Relaxed structures from a DFT study of W on Al's site in Al7BN8 (Cm)

They can include metastable forms and reference structures, such as a clean host or a free molecule. Learned potentials proposed many of the starting structures, and made any amorphous part.

A periodic cell (Al104B15N120W, charge -3, atomic moments summing to 1.7 μB), relaxed in r2SCAN:
240
Lattice="9.7746 -9.1373 5.2844 -9.7746 -9.1373 -5.2844 4.8652 -9.1373 -10.5552" pbc="T T T"
Al -4.748 -16.732 -13.155
Al -0.049 -13.752 -13.178
Al 0.063 -22.857 -13.146
N -1.849 -19.769 -13.08
Al 0.047 -19.787 -13.145
Al 0.003 -16.724 -13.086
N -1.825 -17.103 -12.735
Al -2.379 -15.217 -12.483
N 0.814 -21.328 -12.301
N 0.659 -18.288 -12.275
N -4.251 -15.214 -12.258
N 0.849 -15.217 -12.28
B -2.44 -18.319 -12.17
N 2.972 -21.315 -10.699
N 2.985 -15.231 -10.68
N 3.152 -24.366 -10.559
N -1.93 -18.357 -10.555
Al -0.038 -18.287 -10.569
Al -4.888 -15.226 -10.568
N -1.777 -15.211 -10.597
Al 0.084 -15.22 -10.562
Al -0.028 -12.18 -10.581
N 3.124 -12.187 -10.554
N -1.924 -12.129 -10.625
Al 0.123 -21.329 -10.543
N 3.129 -18.271 -10.548
Al 2.524 -22.883 -9.659
Al 2.486 -19.767 -9.666
N 0.59 -16.775 -9.659
Al 2.469 -16.783 -9.672
Al -2.399 -16.711 -9.699
Al -2.404 -13.734 -9.695
N 0.6 -13.676 -9.652
Al 2.477 -13.675 -9.669
N 0.618 -10.682 -9.654
Al 2.502 -10.685 -9.669
N 5.493 -25.914 -9.641
N 5.453 -22.799 -9.638
N 0.609 -19.783 -9.644
N 5.48 -19.814 -9.639
N -4.286 -16.73 -9.644
N 5.493 -16.727 -9.644
N -4.288 -13.72 -9.642
N 5.489 -13.736 -9.645
N 5.48 -10.648 -9.636
Al 4.973 -22.85 -7.855
Al 0.066 -19.819 -7.871
Al 4.943 -19.774 -7.861
Al 9.821 -19.819 -7.861
Al 4.944 -16.758 -7.871
Al 0.052 -16.738 -7.885
Al 9.842 -16.745 -7.86
Al -4.82 -13.691 -7.871
Al 0.054 -13.713 -7.884
Al 4.946 -13.697 -7.87
Al -4.841 -10.662 -7.863
Al 4.957 -10.675 -7.856
Al 0.074 -10.641 -7.879
N 3.033 -22.972 -7.805
N 7.914 -19.84 -7.796
N 3.022 -19.668 -7.82
N 3.025 -16.877 -7.83
N -1.862 -16.618 -7.82
N 7.922 -16.612 -7.802
N 7.919 -13.86 -7.8
N -1.861 -13.831 -7.821
N 3.029 -13.58 -7.828
N -6.751 -10.81 -7.842
N 3.031 -10.786 -7.818
N -1.843 -10.522 -7.798
N 3.05 -7.488 -7.798
N 7.865 -22.494 -7.685
N 0.663 -21.325 -7.006
Al 2.506 -21.327 -6.998
N 5.664 -21.275 -6.997
B 7.329 -21.267 -6.974
N 10.405 -21.342 -7.013
N 0.803 -18.275 -7.038
B 2.442 -18.283 -7.024
N 5.53 -18.257 -6.997
N 10.59 -18.278 -7.019
Al 7.374 -18.243 -6.977
N -4.071 -15.229 -7.029
B -2.439 -15.228 -7.023
N 0.645 -15.227 -7.021
Al 2.485 -15.229 -7.022
N 5.7 -15.229 -7.026
B 7.344 -15.232 -7.014
N 10.433 -15.232 -7.001
B -7.319 -12.183 -7.014
N -4.237 -12.177 -7.005
Al -2.396 -12.179 -7.005
N 0.81 -12.178 -7.04
B 2.448 -12.166 -7.027
N 5.534 -12.2 -6.994
Al 7.38 -12.22 -6.977
N 5.68 -9.175 -6.978
N -4.05 -9.135 -7.035
B -2.435 -9.134 -7.006
N 0.665 -9.138 -7
Al 2.514 -9.131 -6.99
N 2.967 -18.281 -5.441
N 12.768 -18.277 -5.415
N -1.916 -15.229 -5.415
N 7.878 -15.234 -5.402
N -6.801 -12.212 -5.419
N 2.969 -12.17 -5.447
N -6.608 -9.269 -5.36
N -1.91 -9.128 -5.402
N 2.977 -6.096 -5.399
N 3.121 -21.324 -5.267
Al 5 -21.307 -5.255
Al 0.116 -18.277 -5.279
Al 4.87 -18.267 -5.283
N 8.022 -18.259 -5.25
Al 9.903 -18.272 -5.261
Al -0.019 -15.227 -5.304
N 3.127 -15.227 -5.304
Al 5.007 -15.23 -5.269
Al 9.783 -15.235 -5.28
Al -4.907 -12.179 -5.288
N -1.758 -12.178 -5.278
Al 0.115 -12.175 -5.285
Al 4.869 -12.194 -5.284
Al -4.785 -9.172 -5.286
Al -9.714 -9.12 -5.285
Al -0.01 -9.132 -5.288
N 3.124 -9.145 -5.25
Al 0.121 -6.1 -5.263
N 8.017 -12.21 -5.242
Al 5.003 -9.15 -5.243
N 0.605 -19.82 -4.376
Al 2.487 -19.833 -4.385
N 5.481 -19.755 -4.353
Al -2.392 -16.787 -4.381
N 5.504 -16.771 -4.372
Al 7.381 -16.775 -4.364
N 0.602 -16.726 -4.397
Al 2.486 -16.726 -4.416
N 10.411 -16.729 -4.362
Al 12.313 -16.718 -4.369
N -4.276 -13.685 -4.374
Al -2.395 -13.669 -4.385
N 0.596 -13.724 -4.4
Al 2.476 -13.718 -4.442
N 5.506 -13.689 -4.373
Al 7.382 -13.697 -4.361
N 10.401 -13.738 -4.363
N -4.256 -10.702 -4.364
Al -2.392 -10.69 -4.376
Al -7.276 -10.616 -4.365
N 0.609 -10.636 -4.372
Al 2.492 -10.637 -4.365
N -4.35 -7.618 -4.374
Al -2.454 -7.582 -4.371
N 0.618 -7.643 -4.366
Al 2.498 -7.646 -4.372
N 0.611 -4.548 -4.369
Al 2.496 -4.545 -4.378
Al 7.366 -19.74 -4.347
N 5.471 -10.712 -4.34
Al 7.357 -10.744 -4.317
W -6.895 -7.368 -4.2
N 3.037 -13.76 -2.664
Al 0.079 -16.757 -2.604
Al 9.86 -16.765 -2.587
N 3.046 -16.661 -2.624
Al 4.946 -16.737 -2.587
Al 0.069 -13.688 -2.608
Al 4.946 -13.722 -2.594
Al 9.857 -13.702 -2.586
Al 0.08 -10.678 -2.589
Al 4.94 -10.664 -2.566
Al 0.066 -7.607 -2.594
Al 4.96 -7.629 -2.587
Al 0.079 -4.582 -2.587
N -1.842 -16.881 -2.546
N 7.943 -16.872 -2.526
N -1.847 -13.576 -2.546
N 7.939 -13.591 -2.519
N -1.832 -10.786 -2.537
N 7.922 -10.812 -2.495
N 3.027 -10.538 -2.512
N 3.043 -7.745 -2.529
N -1.845 -7.496 -2.542
N -1.824 -4.696 -2.53
N 3.038 -4.46 -2.535
N 0.802 -15.214 -1.801
B 2.463 -15.152 -1.831
N 0.657 -18.271 -1.747
Al 2.499 -18.261 -1.731
Al -2.359 -15.231 -1.717
N 5.56 -15.229 -1.732
Al 7.387 -15.233 -1.702
N 10.594 -15.234 -1.735
B 12.24 -15.237 -1.724
B -2.425 -12.184 -1.731
N 0.66 -12.186 -1.729
Al 2.504 -12.217 -1.683
N 5.706 -12.192 -1.73
B 7.342 -12.19 -1.701
B 2.457 -9.151 -1.721
Al -2.383 -9.14 -1.719
N 0.823 -9.139 -1.747
N 5.542 -9.143 -1.721
Al 7.382 -9.138 -1.721
B -2.432 -6.084 -1.724
N 0.665 -6.099 -1.726
Al 2.506 -6.101 -1.713
Al -2.4 -3.06 -1.723
N 0.823 -3.048 -1.749
N 3.026 -15.044 -0.478
N 7.885 -12.188 -0.12
N 2.979 -9.15 -0.125
Al 0.214 -15.236 0.021
Al 4.841 -15.164 0.001
N 8.016 -15.241 0.03
Al 0.016 -12.187 -0.003
Al 4.984 -12.192 0.031
Al 9.775 -12.186 -0.007
Al 0.14 -9.138 0.013
Al 4.876 -9.145 -0.004
N 8.014 -9.14 0.008
Al 0.008 -6.094 -0.008
N 3.139 -6.105 0.015
Al 5.014 -6.095 0.011
Al 0.139 -3.046 0.01
N 3.121 -12.223 0.052
N 5.54 -13.699 0.917
Al 7.385 -13.738 0.918
Al 2.499 -10.729 0.925
N 5.503 -10.632 0.912
Al 7.379 -10.636 0.903
Al 2.507 -7.596 0.908
N 5.501 -7.643 0.911
Al 2.504 -4.608 0.904
Al 2.511 -13.863 1.016
Al 9.847 -10.648 2.694
N 7.93 -10.544 2.745
B 7.359 -9.14 3.555

A periodic cell (Al104B15N120W, charge -2, atomic moments summing to 2.5 μB), relaxed in r2SCAN:
240
Lattice="9.7746 -9.1373 5.2844 -9.7746 -9.1373 -5.2844 4.8652 -9.1373 -10.5552" pbc="T T T"
Al -0.021 -13.725 -13.158
Al 0.06 -22.856 -13.141
N -1.85 -19.752 -13.071
Al 0.05 -19.791 -13.14
Al -4.778 -16.742 -13.136
Al 0.001 -16.744 -13.089
N -1.842 -17.084 -12.757
Al -2.355 -15.229 -12.411
N 0.813 -21.326 -12.295
N 0.653 -18.287 -12.271
N -4.227 -15.222 -12.271
N 0.822 -15.222 -12.284
B -2.44 -18.325 -12.176
N 2.977 -21.32 -10.689
N 2.971 -15.229 -10.68
N 3.143 -24.363 -10.552
N -1.931 -18.349 -10.563
Al -0.037 -18.293 -10.559
Al -4.883 -15.228 -10.573
N -1.775 -15.212 -10.575
Al -0.028 -12.178 -10.571
N -1.924 -12.142 -10.638
Al 0.121 -21.328 -10.538
N 3.125 -18.273 -10.544
Al 0.089 -15.225 -10.548
N 3.124 -12.185 -10.549
Al 2.51 -22.881 -9.652
Al 2.489 -19.77 -9.659
N 0.59 -16.78 -9.653
Al 2.47 -16.784 -9.663
Al -2.401 -16.715 -9.68
Al -2.406 -13.732 -9.678
Al 2.476 -13.672 -9.661
Al 2.495 -10.687 -9.663
N 5.469 -25.9 -9.638
N 5.488 -22.81 -9.639
N 0.612 -19.784 -9.638
N 5.481 -19.818 -9.639
N -4.287 -16.73 -9.643
N 5.486 -16.727 -9.643
N -4.289 -13.723 -9.644
N 0.598 -13.678 -9.649
N 5.485 -13.734 -9.644
N 0.613 -10.681 -9.649
N 5.484 -10.639 -9.637
Al 4.978 -22.854 -7.86
Al 0.064 -19.821 -7.866
Al 4.945 -19.778 -7.861
Al 9.823 -19.813 -7.857
Al 4.939 -16.76 -7.868
Al 0.051 -16.742 -7.877
Al 9.835 -16.744 -7.858
Al -4.824 -13.691 -7.871
Al 0.053 -13.713 -7.877
Al 4.942 -13.698 -7.868
Al -4.84 -10.662 -7.866
Al 4.952 -10.675 -7.857
Al 0.068 -10.641 -7.874
N 3.04 -22.973 -7.802
N 7.914 -19.859 -7.797
N 3.025 -19.671 -7.812
N 3.021 -16.878 -7.823
N -1.864 -16.62 -7.811
N 7.916 -16.617 -7.803
N 7.915 -13.854 -7.801
N -1.864 -13.827 -7.813
N 3.025 -13.581 -7.822
N -6.752 -10.8 -7.831
N 3.027 -10.786 -7.815
N -1.849 -10.523 -7.802
N 3.043 -7.489 -7.794
N 7.874 -22.535 -7.702
N 0.659 -21.326 -6.997
Al 2.503 -21.327 -6.993
N 5.674 -21.287 -7.003
B 7.334 -21.287 -6.983
N 10.409 -21.334 -7.004
N 0.805 -18.278 -7.032
B 2.442 -18.284 -7.016
N 5.53 -18.261 -6.999
Al 7.374 -18.252 -6.978
N 10.587 -18.276 -7.015
N -4.076 -15.226 -7.026
B -2.443 -15.228 -7.015
N 0.641 -15.228 -7.017
Al 2.483 -15.229 -7.015
N 5.699 -15.231 -7.027
B 7.34 -15.232 -7.012
N 10.427 -15.232 -6.998
B -7.324 -12.18 -7.01
N -4.241 -12.176 -7.004
Al -2.399 -12.175 -6.999
N 0.808 -12.178 -7.035
B 2.445 -12.168 -7.02
N 5.533 -12.198 -6.998
Al 7.378 -12.214 -6.975
N 5.678 -9.174 -6.979
N -4.052 -9.133 -7.038
B -2.437 -9.134 -7.011
N 0.656 -9.138 -6.994
Al 2.504 -9.135 -6.985
N 2.968 -18.281 -5.431
N 12.76 -18.274 -5.408
N -1.919 -15.227 -5.411
N 7.873 -15.234 -5.402
N -6.802 -12.198 -5.413
N 2.967 -12.171 -5.439
N -1.921 -9.126 -5.398
N 2.981 -6.094 -5.4
N 3.122 -21.323 -5.262
Al 5.002 -21.31 -5.258
Al 0.114 -18.278 -5.274
Al 4.87 -18.267 -5.285
N 8.018 -18.261 -5.251
Al 9.898 -18.27 -5.257
Al -0.02 -15.229 -5.3
N 3.125 -15.227 -5.296
Al 5.005 -15.23 -5.271
Al 9.775 -15.233 -5.276
Al -4.906 -12.178 -5.285
N -1.759 -12.179 -5.273
Al 0.114 -12.175 -5.28
Al 4.869 -12.194 -5.285
N -6.583 -9.242 -5.344
Al -4.754 -9.172 -5.286
Al -0.017 -9.129 -5.28
Al 0.112 -6.097 -5.258
N 8.015 -12.207 -5.243
Al 4.999 -9.151 -5.241
N 3.121 -9.142 -5.249
N 0.603 -19.823 -4.37
Al 2.485 -19.832 -4.379
N 5.481 -19.758 -4.355
Al 7.366 -19.745 -4.356
Al -2.397 -16.786 -4.379
N 5.501 -16.772 -4.369
Al 7.379 -16.775 -4.364
N 0.6 -16.728 -4.39
Al 2.483 -16.725 -4.41
N 10.401 -16.727 -4.357
Al 12.295 -16.715 -4.365
N -4.281 -13.682 -4.37
Al -2.399 -13.669 -4.381
N 0.594 -13.725 -4.396
Al 2.475 -13.72 -4.433
N 5.503 -13.69 -4.371
Al 7.379 -13.694 -4.361
N 10.394 -13.737 -4.354
N -4.255 -10.701 -4.359
Al -2.389 -10.693 -4.369
Al -7.271 -10.609 -4.356
N 0.601 -10.634 -4.367
Al 2.485 -10.632 -4.367
N -4.365 -7.606 -4.364
Al -2.451 -7.581 -4.364
N 0.612 -7.638 -4.36
Al 2.494 -7.644 -4.37
N 0.609 -4.548 -4.363
Al 2.494 -4.542 -4.375
N 5.471 -10.71 -4.341
Al 7.357 -10.74 -4.32
W -7.034 -7.425 -4.224
Al 0.073 -16.759 -2.601
Al 9.854 -16.762 -2.581
Al 4.946 -16.735 -2.589
N 3.041 -16.648 -2.609
N 3.034 -13.767 -2.646
Al 0.063 -13.685 -2.609
Al 4.944 -13.721 -2.595
Al 9.848 -13.701 -2.578
Al 0.075 -10.675 -2.583
Al 4.938 -10.66 -2.568
Al 0.06 -7.603 -2.588
Al 4.956 -7.626 -2.586
Al 0.07 -4.581 -2.584
N -1.847 -16.881 -2.541
N 7.936 -16.872 -2.521
N -1.851 -13.574 -2.541
N 7.93 -13.59 -2.515
N -1.837 -10.786 -2.531
N 7.919 -10.811 -2.494
N 3.024 -10.535 -2.514
N 3.039 -7.74 -2.525
N -1.857 -7.492 -2.536
N -1.839 -4.695 -2.527
N 3.034 -4.454 -2.53
N 0.797 -15.214 -1.802
B 2.455 -15.164 -1.829
N 0.659 -18.27 -1.736
Al 2.501 -18.255 -1.725
Al -2.367 -15.229 -1.714
N 5.549 -15.229 -1.723
Al 7.38 -15.232 -1.7
N 10.591 -15.231 -1.727
B 12.235 -15.235 -1.716
B -2.426 -12.186 -1.725
N 0.659 -12.186 -1.728
Al 2.501 -12.206 -1.691
N 5.701 -12.191 -1.731
B 7.337 -12.188 -1.703
Al -2.386 -9.142 -1.713
N 0.817 -9.135 -1.745
B 2.451 -9.145 -1.723
N 5.537 -9.141 -1.719
Al 7.379 -9.14 -1.713
B -2.44 -6.085 -1.721
N 0.657 -6.095 -1.722
Al 2.499 -6.096 -1.711
Al -2.396 -3.052 -1.717
N 0.819 -3.047 -1.747
N 2.997 -15.065 -0.444
N 7.872 -12.189 -0.115
N 2.978 -9.144 -0.126
Al 0.038 -18.26 -0.002
Al 0.184 -15.222 0.001
Al 4.828 -15.182 -0.002
N 8.003 -15.238 0.035
Al 0.02 -12.192 -0.002
N 3.126 -12.208 0.045
Al 4.992 -12.187 0.027
Al 9.766 -12.188 0.001
Al 0.135 -9.14 0.015
Al 4.876 -9.143 -0.001
N 8.013 -9.14 0.015
Al -0.001 -6.093 -0.005
N 3.135 -6.099 0.016
Al 5.011 -6.092 0.015
Al 0.138 -3.042 0.014
N 5.512 -13.712 0.92
Al 7.372 -13.736 0.92
Al 2.499 -10.714 0.922
N 5.5 -10.634 0.916
Al 7.378 -10.633 0.91
Al 2.501 -7.591 0.908
N 5.495 -7.641 0.913
Al 2.501 -4.603 0.906
Al 2.539 -13.802 0.976
Al 9.847 -10.645 2.698
N 7.93 -10.54 2.751
B 7.354 -9.138 3.557

A periodic cell (Al104B15N120W, atomic moments summing to 1 μB), relaxed in r2SCAN:
240
Lattice="9.7746 -9.1373 5.2844 -9.7746 -9.1373 -5.2844 4.8652 -9.1373 -10.5552" pbc="T T T"
Al 0.061 -22.854 -13.137
Al 0.061 -19.79 -13.132
N -1.857 -19.699 -13.079
Al -4.815 -16.739 -13.119
Al 0.047 -16.743 -13.099
Al 0.039 -13.687 -13.135
N -1.857 -16.972 -12.864
N 0.81 -21.323 -12.289
N 0.645 -18.278 -12.269
N -4.222 -15.221 -12.276
Al -2.372 -15.201 -12.275
N 0.807 -15.213 -12.286
B -2.458 -18.305 -12.207
N 2.972 -21.321 -10.677
N 2.965 -15.223 -10.679
N -1.917 -12.162 -10.665
N -1.923 -18.306 -10.626
Al -0.021 -18.28 -10.55
Al -4.892 -15.224 -10.561
Al -0.016 -12.173 -10.556
N 3.136 -24.362 -10.536
Al 0.119 -21.322 -10.532
N 3.124 -18.27 -10.535
N -1.761 -15.214 -10.53
Al 0.113 -15.22 -10.528
N 3.129 -12.173 -10.534
N 5.511 -25.88 -9.625
Al 2.49 -22.873 -9.643
N 5.5 -22.81 -9.631
N 0.606 -19.776 -9.634
Al 2.486 -19.764 -9.648
N 5.485 -19.815 -9.635
N 0.597 -16.775 -9.639
Al 2.479 -16.78 -9.649
N -4.282 -16.722 -9.639
Al -2.4 -16.715 -9.646
N 5.485 -16.719 -9.638
N -4.281 -13.725 -9.639
Al -2.399 -13.725 -9.643
N 0.604 -13.67 -9.636
Al 2.483 -13.664 -9.648
N 5.487 -13.725 -9.636
N 0.609 -10.674 -9.638
Al 2.488 -10.682 -9.646
N 5.497 -10.623 -9.634
Al 4.96 -22.847 -7.854
Al 0.067 -19.812 -7.857
Al 4.947 -19.776 -7.856
Al 9.831 -19.8 -7.851
Al 4.947 -16.758 -7.86
Al 0.063 -16.737 -7.86
Al 9.835 -16.735 -7.853
Al -4.817 -13.692 -7.862
Al 0.066 -13.71 -7.86
Al 4.948 -13.692 -7.858
Al -4.815 -10.674 -7.871
Al 4.95 -10.673 -7.852
Al 0.073 -10.64 -7.861
N 3.037 -22.966 -7.799
N 7.905 -22.645 -7.758
N 7.914 -19.896 -7.793
N 3.03 -19.67 -7.804
N 3.029 -16.874 -7.807
N -1.854 -16.622 -7.8
N 7.918 -16.618 -7.799
N -1.851 -13.825 -7.8
N 7.917 -13.836 -7.798
N 3.032 -13.575 -7.806
N -6.732 -10.795 -7.819
N 3.034 -10.779 -7.803
N -1.843 -10.528 -7.801
N 3.041 -7.486 -7.798
N -4.046 -9.136 -7.051
N 0.655 -21.321 -6.991
Al 2.496 -21.319 -6.985
N 5.694 -21.303 -7.008
B 7.328 -21.289 -6.981
N 10.42 -21.31 -6.987
N 0.814 -18.274 -7.019
B 2.445 -18.274 -7.005
N 5.536 -18.265 -6.993
Al 7.377 -18.259 -6.978
N 10.588 -18.266 -7.006
N -4.067 -15.225 -7.019
B -2.436 -15.226 -6.999
N 0.652 -15.224 -7
Al 2.492 -15.225 -6.994
N 5.701 -15.226 -7.017
B 7.333 -15.227 -6.997
N 10.425 -15.226 -6.987
B -7.317 -12.189 -7.01
N -4.228 -12.179 -6.999
Al -2.386 -12.177 -6.987
N 0.817 -12.175 -7.02
B 2.447 -12.175 -7.004
N 5.537 -12.185 -6.991
Al 7.379 -12.197 -6.972
N 5.687 -9.152 -6.991
B -2.424 -9.131 -7.017
N 0.655 -9.131 -6.99
Al 2.496 -9.133 -6.98
N 2.974 -18.274 -5.41
N 12.757 -18.262 -5.389
N -1.909 -15.225 -5.401
N 7.863 -15.227 -5.397
N -6.784 -12.194 -5.41
N 2.973 -12.172 -5.412
N -1.922 -9.13 -5.398
N 2.98 -6.089 -5.401
N 3.13 -21.322 -5.258
Al 5.007 -21.314 -5.255
Al 0.124 -18.273 -5.261
Al 4.874 -18.268 -5.279
N 8.018 -18.264 -5.252
Al 9.894 -18.266 -5.251
Al -0.011 -15.226 -5.285
N 3.131 -15.224 -5.27
Al 5.008 -15.224 -5.261
Al 9.762 -15.226 -5.273
Al -4.884 -12.191 -5.283
N -1.749 -12.182 -5.263
Al 0.126 -12.174 -5.265
Al 4.873 -12.184 -5.276
N -6.543 -9.215 -5.317
Al -4.668 -9.18 -5.292
Al -9.758 -9.124 -5.279
Al -0.014 -9.128 -5.277
N 3.125 -9.133 -5.252
Al 0.114 -6.09 -5.255
N 8.015 -12.19 -5.245
Al 5 -9.14 -5.238
N 0.611 -19.82 -4.358
Al 2.492 -19.829 -4.378
N 5.494 -19.765 -4.36
Al 7.376 -19.751 -4.359
Al -2.39 -16.781 -4.37
N 5.497 -16.77 -4.362
Al 7.376 -16.776 -4.364
N 0.609 -16.724 -4.368
Al 2.491 -16.718 -4.388
N 10.384 -16.72 -4.35
Al 12.264 -16.71 -4.358
N -4.27 -13.684 -4.361
Al -2.39 -13.671 -4.371
N 0.605 -13.724 -4.373
Al 2.485 -13.726 -4.397
N 5.497 -13.68 -4.358
Al 7.376 -13.679 -4.359
Al -7.27 -10.665 -4.365
N -4.25 -10.708 -4.351
Al -2.374 -10.7 -4.359
N 0.606 -10.627 -4.36
Al 2.489 -10.624 -4.365
N -4.342 -7.609 -4.363
Al -2.419 -7.578 -4.364
N 0.607 -7.634 -4.358
Al 2.49 -7.64 -4.366
N 0.608 -4.543 -4.359
Al 2.491 -4.537 -4.369
N 10.383 -13.732 -4.349
N 5.485 -10.692 -4.347
Al 7.367 -10.712 -4.338
W -7.067 -7.579 -4.304
Al 0.072 -16.76 -2.59
Al 9.846 -16.757 -2.573
Al 4.955 -16.732 -2.585
N 3.038 -16.634 -2.553
N 3.034 -13.8 -2.574
Al 0.066 -13.678 -2.596
Al 4.954 -13.715 -2.582
Al 9.841 -13.694 -2.572
Al 0.076 -10.665 -2.578
Al 4.951 -10.647 -2.571
Al 0.064 -7.598 -2.583
Al 4.957 -7.622 -2.577
Al 0.073 -4.577 -2.579
N -1.842 -16.874 -2.526
N 7.93 -16.869 -2.52
N -1.847 -13.575 -2.527
N 7.924 -13.582 -2.512
N -1.839 -10.783 -2.519
N 7.923 -10.791 -2.505
N 3.035 -10.526 -2.52
N 3.039 -7.735 -2.523
N -1.86 -7.485 -2.528
N -1.843 -4.687 -2.522
N 3.04 -4.444 -2.524
N 0.805 -15.215 -1.772
B 2.437 -15.179 -1.788
N 0.671 -18.266 -1.712
Al 2.506 -18.282 -1.747
Al -2.374 -15.225 -1.706
N 5.538 -15.227 -1.707
Al 7.378 -15.226 -1.698
N 10.592 -15.226 -1.726
B 12.226 -15.224 -1.711
B -2.426 -12.183 -1.718
N 0.661 -12.177 -1.718
Al 2.501 -12.178 -1.703
N 5.705 -12.181 -1.731
B 7.337 -12.182 -1.709
Al -2.383 -9.138 -1.703
N 0.821 -9.129 -1.738
B 2.453 -9.131 -1.72
N 5.543 -9.134 -1.713
Al 7.384 -9.135 -1.699
B -2.431 -6.08 -1.719
N 0.658 -6.09 -1.718
Al 2.5 -6.09 -1.704
Al -2.381 -3.039 -1.704
N 0.828 -3.042 -1.738
N 2.968 -15.105 -0.3
N 7.865 -12.182 -0.112
N 2.983 -9.13 -0.122
Al 0.15 -15.203 0.003
Al 4.854 -15.197 0.013
N 8.005 -15.23 0.033
Al 0.009 -12.179 0.002
N 3.141 -12.171 0.027
Al 5.015 -12.172 0.026
Al 9.765 -12.182 0.008
Al 0.135 -9.131 0.02
Al 4.882 -9.132 0.004
N 8.022 -9.135 0.026
Al 0 -6.086 -0.001
N 3.141 -6.092 0.02
Al 5.017 -6.092 0.023
Al 0.138 -3.039 0.019
Al 2.526 -13.676 0.934
N 5.498 -13.717 0.93
Al 7.377 -13.732 0.921
Al 2.501 -10.683 0.916
N 5.505 -10.625 0.925
Al 7.385 -10.623 0.919
Al 2.501 -7.58 0.913
N 5.504 -7.636 0.923
Al 2.502 -4.606 0.913
Al 9.85 -10.644 2.707
N 7.936 -10.527 2.763
B 7.353 -9.129 3.564
